Relaxed crystal structures

Ag2HgSiTe2Se2 (C2), relaxed in r2SCAN+rVV10:
{"group": "C2", "cell": {"a": 13.377, "b": 6.056, "c": 6.024, "beta": 115.11}, "sites": [["Ag", "4c", 0.2454, 0, 0.292], ["Hg", "2a", 0, 0.609, 0], ["Si", "2b", 0, 0.0854, 0.5], ["Te", "4c", 0.1346, 0.8299, 0.8264], ["Se", "4c", 0.1062, 0.2772, 0.3553]]}

SiTeSe (I212121), relaxed in r2SCAN+rVV10:
{"group": "I2_12_12_1", "cell": {"a": 6.203, "b": 5.926, "c": 9.624}, "sites": [["Si", "4c", 0, 0.25, 0.3686], ["Se", "4a", 0.217, 0, 0.25], ["Te", "4b", 0.25, 0.495, 0]]}

Si7Se2 (I-4m2), relaxed in r2SCAN+rVV10:
{"group": "I-4m2", "cell": {"a": 3.781, "c": 27.621}, "sites": [["Si", "2a", 0, 0, 0], ["Si", "4f", 0, 0.5, 0.0498], ["Si", "4e", 0, 0, 0.4004], ["Si", "4f", 0, 0.5, 0.6487], ["Se", "4e", 0, 0, 0.1995]]}

HgSe (P3121), relaxed in r2SCAN+rVV10:
{"group": "P3_121", "cell": {"a": 4.299, "c": 9.793}, "sites": [["Hg", "3a", 0.6959, 0, "1/3"], ["Se", "3b", 0.5143, 0, "5/6"]]}

Te3Se3 (R3), relaxed in r2SCAN+rVV10:
{"group": "R3", "cell": {"a": 11.647, "c": 4.663}, "sites": [["Te", "9b", 0.1754, 0.2131, 0.133], ["Se", "9b", 0.8303, 0.7867, 0.8606]]}

Te2Se4 (P-1), relaxed in r2SCAN+rVV10:
{"group": "P-1", "cell": {"a": 6.667, "b": 7.12, "c": 6.833, "alpha": 116.43, "beta": 112.88, "gamma": 116.5}, "sites": [["Te", "2i", 0.3197, 0.1694, 0.919], ["Se", "2i", 0.9383, 0.2971, 0.1759], ["Se", "2i", 0.1574, 0.9043, 0.2806]]}

(Se6)(Te3Se3) (R3), relaxed in r2SCAN+rVV10:
{"group": "R3", "cell": {"a": 11.485, "c": 9.177}, "sites": [["Te", "9b", 0.82, 0.7829, 0.069], ["Se", "9b", 0.1741, 0.2123, 0.9386], ["Se", "9b", 0.8414, 0.7991, 0.5589], ["Se", "9b", 0.1593, 0.2035, 0.4387]]}

Te3Se3 (R-3), relaxed in r2SCAN+rVV10:
{"group": "R-3", "cell": {"a": 11.699, "c": 9.372}, "sites": [["Te", "18f", 0.8225, 0.7823, 0.3229], ["Se", "18f", 0.1682, 0.208, 0.1926]]}

TeSe5 (P1), relaxed in r2SCAN+rVV10:
{"group": "P1", "cell": {"a": 6.663, "b": 6.858, "c": 6.761, "alpha": 115.86, "beta": 114.27, "gamma": 115.38}, "sites": [["Te", "1a", 0.325, 0.18, 0.92], ["Se", "1a", 0.9332, 0.2878, 0.164], ["Se", "1a", 0.1583, 0.9101, 0.2755], ["Se", "1a", 0.7234, 0.8498, 0.0845], ["Se", "1a", 0.0827, 0.7051, 0.8278], ["Se", "1a", 0.8354, 0.0888, 0.7103]]}

Te3Se3 (P1), relaxed in r2SCAN+rVV10:
{"group": "P1", "cell": {"a": 4.314, "b": 4.361, "c": 10.988, "alpha": 89.07, "beta": 89.46, "gamma": 61.11}, "sites": [["Te", "1a", 0, 0, 0], ["Te", "1a", 0.0044, 0.9924, 0.5149], ["Te", "1a", 0.7362, 0.7229, 0.336], ["Se", "1a", 0.5047, 0.2229, 0.1666], ["Se", "1a", 0.504, 0.23, 0.6816], ["Se", "1a", 0.734, 0.7725, 0.8357]]}

Te3Se3 (Cm), relaxed in r2SCAN+rVV10:
{"group": "Cm", "cell": {"a": 8.512, "b": 14.192, "c": 4.423, "beta": 129.17}, "sites": [["Te", "2a", 0.754, 0, 0.169], ["Te", "4b", 0.2071, 0.1433, 0.3225], ["Se", "2a", 0.2646, 0, 1.0535], ["Se", "4b", 0.8169, 0.1392, 0.8895]]}
